Relaxed structures: R-3c Al2O3(0001) on Fm-3m LuN(100)

3 cells of Al2O3(0001) on 5 of LuN(100), with [1-210] along [001]; the film is strained by −0.7% and −4.5% in the plane and +1.4% along its normal. The learned potential PET-MAD placed the film on the substrate, for up to three pairs of terminations. DFT then relaxed up to 6 Å on each side of the interface, with the rest of the substrate held and the rest of the film rigid, and the same atoms of each slab alone.

The interface (48 Al, 50 Lu, 50 N and 72 O atoms), relaxed in r2SCAN+rVV10:
220
Lattice="3.3346 3.3346 0 -10.0038 6.6692 0 0 0 53.76" pbc="T T F"
N 0.001 0.001 7.257
Lu -1.666 1.668 7.257
Lu 1.668 1.668 7.257
N -3.334 3.335 7.257
N 0.001 3.335 7.257
Lu -5.001 5.002 7.257
Lu -1.666 5.002 7.257
N -6.668 6.67 7.257
N -3.334 6.67 7.257
Lu -5.001 8.337 7.257
N -1.667 1.67 9.538
N 1.667 1.67 9.538
N -5.002 5.004 9.538
N -1.667 5.004 9.538
N -5.002 8.339 9.538
Lu -3.333 3.334 9.557
Lu 0.001 3.334 9.557
Lu -10.002 6.668 9.557
Lu -6.668 6.668 9.557
Lu -3.333 6.668 9.557
N 0 0 11.898
Lu -1.667 1.667 11.898
Lu 1.667 1.667 11.898
N -3.335 3.335 11.898
N 0 3.335 11.898
Lu -5.002 5.002 11.898
Lu -1.667 5.002 11.898
N -6.669 6.669 11.898
N -3.335 6.669 11.898
Lu -5.002 8.336 11.898
Lu 0 0 14.256
N -1.667 1.667 14.256
N 1.667 1.667 14.256
Lu -3.335 3.335 14.256
Lu 0 3.335 14.256
N -5.002 5.002 14.256
N -1.667 5.002 14.256
Lu -6.669 6.669 14.256
Lu -3.335 6.669 14.256
N -5.002 8.336 14.256
N 0 0 16.614
Lu -1.667 1.667 16.614
Lu 1.667 1.667 16.614
N -3.335 3.335 16.614
N 0 3.335 16.614
Lu -5.002 5.002 16.614
Lu -1.667 5.002 16.614
N -6.669 6.669 16.614
N -3.335 6.669 16.614
Lu -5.002 8.336 16.614
Lu 0 0 18.972
N -1.667 1.667 18.972
N 1.667 1.667 18.972
Lu -3.335 3.335 18.972
Lu 0 3.335 18.972
N -5.002 5.002 18.972
N -1.667 5.002 18.972
Lu -6.669 6.669 18.972
Lu -3.335 6.669 18.972
N -5.002 8.336 18.972
N 0 0 21.33
Lu -1.667 1.667 21.33
Lu 1.667 1.667 21.33
N -3.335 3.335 21.33
N 0 3.335 21.33
Lu -5.002 5.002 21.33
Lu -1.667 5.002 21.33
N -6.669 6.669 21.33
N -3.335 6.669 21.33
Lu -5.002 8.336 21.33
Lu 0 0 23.688
N -1.667 1.667 23.688
N 1.667 1.667 23.688
Lu -3.335 3.335 23.688
Lu 0 3.335 23.688
N -5.002 5.002 23.688
N -1.667 5.002 23.688
Lu -6.669 6.669 23.688
Lu -3.335 6.669 23.688
N -5.002 8.336 23.688
Lu -1.697 1.689 26.008
N -3.338 3.334 26.008
N 0.001 3.322 26.014
Lu -4.982 4.978 26.035
Lu -1.679 5.005 25.983
N -3.341 6.67 26.032
Lu 1.668 1.677 26.08
N -6.688 6.692 26.147
Lu -4.981 8.328 26.098
N -6.646 9.984 26.14
N -1.682 1.69 28.195
N -4.969 4.998 28.231
N -1.636 5.015 28.189
Lu -0.145 3.43 28.299
Lu -0.124 0.136 28.427
Lu -3.353 3.296 28.434
Lu -3.216 6.511 28.372
N 1.588 1.802 28.505
Lu -6.544 6.561 28.459
N -4.873 8.261 28.509
Al 1.351 2.104 30.325
Al -4.59 8.041 30.329
O -0.279 2.635 30.819
O -3.997 6.439 30.844
O -2.837 1.933 30.949
O 2.328 3.439 30.885
O -4.797 3.776 30.939
O -6.637 5.736 30.873
O -2.155 4.607 31.008
O -8.491 7.271 31.081
O -6.115 8.135 31.062
Al -3.256 3.454 31.671
Al -0.603 4.125 31.729
Al -5.155 5.34 31.708
Al -1.371 1.526 31.96
Al -2.569 6.1 31.992
Al -6.312 9.629 31.964
Al -7.07 7.061 32.193
O -1.816 3.106 33.043
O -3.724 4.846 33.032
O 0.637 3.773 33.108
O -6.194 4.212 33.116
O -1.005 5.618 33.086
O -5.507 6.591 33.129
O -0.021 1.066 33.156
O -8.244 5.991 33.195
O -7.326 8.626 33.188
Al 1.113 2.254 34
Al -4.426 7.803 34.006
Al -3.307 3.392 34.143
Al -0.704 4.147 34.401
Al -5.223 5.253 34.417
Al -6.301 9.697 34.493
O -2.982 2.015 35.329
O -0.257 2.626 35.345
O 2.135 3.297 35.336
O -4.703 3.738 35.345
O -2.311 4.409 35.336
O -6.757 5.521 35.336
O -4.093 6.461 35.329
O -8.539 7.572 35.329
O -5.815 8.184 35.345
Al -1.464 1.531 36.206
Al -2.575 5.977 36.206
Al -7.021 7.088 36.206
Al 1.103 2.283 36.656
Al -3.343 3.394 36.656
Al -4.454 7.841 36.656
O -0.104 1.188 37.516
O -1.825 2.91 37.534
O 0.839 3.851 37.526
O -3.607 4.962 37.526
O -1.216 5.634 37.516
O -8.053 6.074 37.526
O -5.662 6.745 37.516
O -2.937 7.357 37.534
O -7.383 8.468 37.534
Al -0.73 4.117 38.396
Al -5.176 5.229 38.396
Al -6.288 9.675 38.396
Al -1.483 1.55 38.844
Al -2.595 5.996 38.844
Al -7.041 7.107 38.844
O -0.388 2.756 39.707
O 2.336 3.367 39.723
O -4.834 3.867 39.707
O -2.11 4.479 39.723
O 0.282 5.15 39.714
O -6.556 5.59 39.723
O -4.164 6.261 39.714
O -8.61 7.373 39.714
O -5.946 8.313 39.707
Al 1.13 2.272 40.584
Al -3.316 3.383 40.584
Al -4.428 7.829 40.584
Al -0.749 4.135 41.034
Al -5.195 5.247 41.034
Al -6.307 9.693 41.034
O 0.098 1.257 41.904
O -1.957 3.04 41.895
O 0.768 3.652 41.912
O -3.678 4.763 41.912
O -1.014 5.703 41.904
O -8.124 5.875 41.912
O -5.46 6.815 41.904
O -3.068 7.486 41.895
O -7.514 8.598 41.895
Al -1.473 1.524 42.777
Al -2.585 5.97 42.777
Al -7.031 7.081 42.777
Al 1.106 2.294 43.212
Al -3.34 3.405 43.212
Al -4.452 7.852 43.212
O -0.449 2.58 44.11
O 2.211 3.484 44.09
O -4.896 3.691 44.11
O -2.235 4.595 44.09
O 0.46 5.225 44.109
O -6.681 5.707 44.09
O -3.986 6.337 44.109
O -8.432 7.449 44.109
O -6.007 8.137 44.11
Al -0.741 4.124 45.117
Al -5.188 5.235 45.117
Al -6.299 9.682 45.117
Al -1.497 1.539 45.361
Al -2.609 5.985 45.361
Al -7.055 7.096 45.361
O -0.056 1.06 46.291
O -1.74 3.037 46.296
O 0.68 3.858 46.279
O -6.186 4.148 46.296
O -3.766 4.97 46.279
O -1.168 5.507 46.291
O -8.212 6.081 46.279
O -5.614 6.618 46.291
O -7.297 8.595 46.296
Al 1.085 2.259 46.538
Al -3.361 3.371 46.538
Al -4.472 7.817 46.538

The strained slab of R-3c Al2O3(0001) alone (48 Al and 72 O atoms), relaxed in r2SCAN+rVV10:
120
Lattice="3.3346 3.3346 0 -10.0038 6.6692 0 0 0 30.24" pbc="T T F"
Al 1.146 2.294 7.221
Al -3.3 3.405 7.221
Al -4.411 7.852 7.221
O -0.475 2.627 7.441
O 2.291 3.491 7.446
O -4.921 3.739 7.441
O -2.155 4.603 7.445
O -6.601 5.714 7.446
O -6.032 8.185 7.441
O 0.439 5.139 7.457
O -4.007 6.251 7.457
O -8.453 7.362 7.457
Al -0.716 4.124 8.374
Al -5.162 5.236 8.374
Al -6.274 9.682 8.374
Al -1.472 1.54 8.619
Al -2.583 5.986 8.619
Al -7.029 7.097 8.619
O 0.023 1.068 9.646
O -1.763 3.084 9.627
O 0.662 3.773 9.629
O -6.21 4.195 9.627
O -3.784 4.885 9.629
O -1.088 5.514 9.646
O -8.231 5.996 9.629
O -5.534 6.626 9.645
O -7.321 8.642 9.627
Al 1.129 2.258 10.528
Al -3.318 3.37 10.528
Al -4.429 7.816 10.528
Al -0.739 4.142 10.963
Al -5.186 5.253 10.963
Al -6.297 9.699 10.963
O -2.981 2.012 11.829
O -0.256 2.624 11.845
O 2.136 3.295 11.836
O -4.702 3.735 11.845
O -2.31 4.407 11.836
O -6.756 5.518 11.836
O -4.092 6.458 11.829
O -8.538 7.57 11.829
O -5.814 8.182 11.845
Al -1.463 1.528 12.707
Al -2.574 5.974 12.707
Al -7.02 7.086 12.707
Al 1.104 2.281 13.156
Al -3.342 3.392 13.156
Al -4.453 7.838 13.156
O -0.103 1.185 14.017
O -1.824 2.908 14.034
O 0.84 3.848 14.026
O -3.606 4.96 14.026
O -1.215 5.632 14.017
O -8.052 6.072 14.026
O -5.661 6.743 14.017
O -2.936 7.354 14.034
O -7.382 8.466 14.034
Al -0.729 4.115 14.896
Al -5.175 5.226 14.896
Al -6.287 9.672 14.896
Al -1.482 1.547 15.345
Al -2.593 5.993 15.345
Al -7.04 7.105 15.345
O -0.387 2.753 16.207
O 2.337 3.365 16.224
O -4.833 3.865 16.207
O -2.109 4.476 16.224
O 0.283 5.148 16.214
O -6.555 5.588 16.224
O -4.163 6.259 16.214
O -8.609 7.371 16.214
O -5.945 8.311 16.207
Al 1.131 2.269 17.085
Al -3.315 3.381 17.085
Al -4.427 7.827 17.085
Al -0.748 4.133 17.534
Al -5.194 5.245 17.534
Al -6.306 9.691 17.534
O 0.099 1.255 18.405
O -1.956 3.038 18.395
O 0.77 3.649 18.412
O -3.677 4.761 18.412
O -1.012 5.701 18.405
O -8.123 5.872 18.412
O -5.459 6.812 18.405
O -3.067 7.484 18.395
O -7.513 8.595 18.395
Al -1.472 1.521 19.277
Al -2.584 5.968 19.277
Al -7.03 7.079 19.277
Al 1.107 2.292 19.712
Al -3.339 3.403 19.712
Al -4.451 7.849 19.712
O -0.448 2.578 20.61
O 2.212 3.482 20.591
O -4.894 3.689 20.61
O -2.234 4.593 20.591
O 0.461 5.223 20.609
O -6.68 5.705 20.591
O -3.985 6.335 20.609
O -8.431 7.446 20.609
O -6.006 8.135 20.61
Al -0.74 4.122 21.618
Al -5.186 5.233 21.618
Al -6.298 9.679 21.618
Al -1.496 1.536 21.861
Al -2.607 5.983 21.861
Al -7.054 7.094 21.861
O -0.055 1.058 22.791
O -1.738 3.035 22.797
O 0.681 3.856 22.78
O -6.184 4.146 22.797
O -3.765 4.968 22.78
O -1.167 5.504 22.791
O -8.211 6.079 22.78
O -5.613 6.616 22.791
O -7.296 8.592 22.797
Al 1.086 2.257 23.038
Al -3.36 3.368 23.038
Al -4.471 7.815 23.038
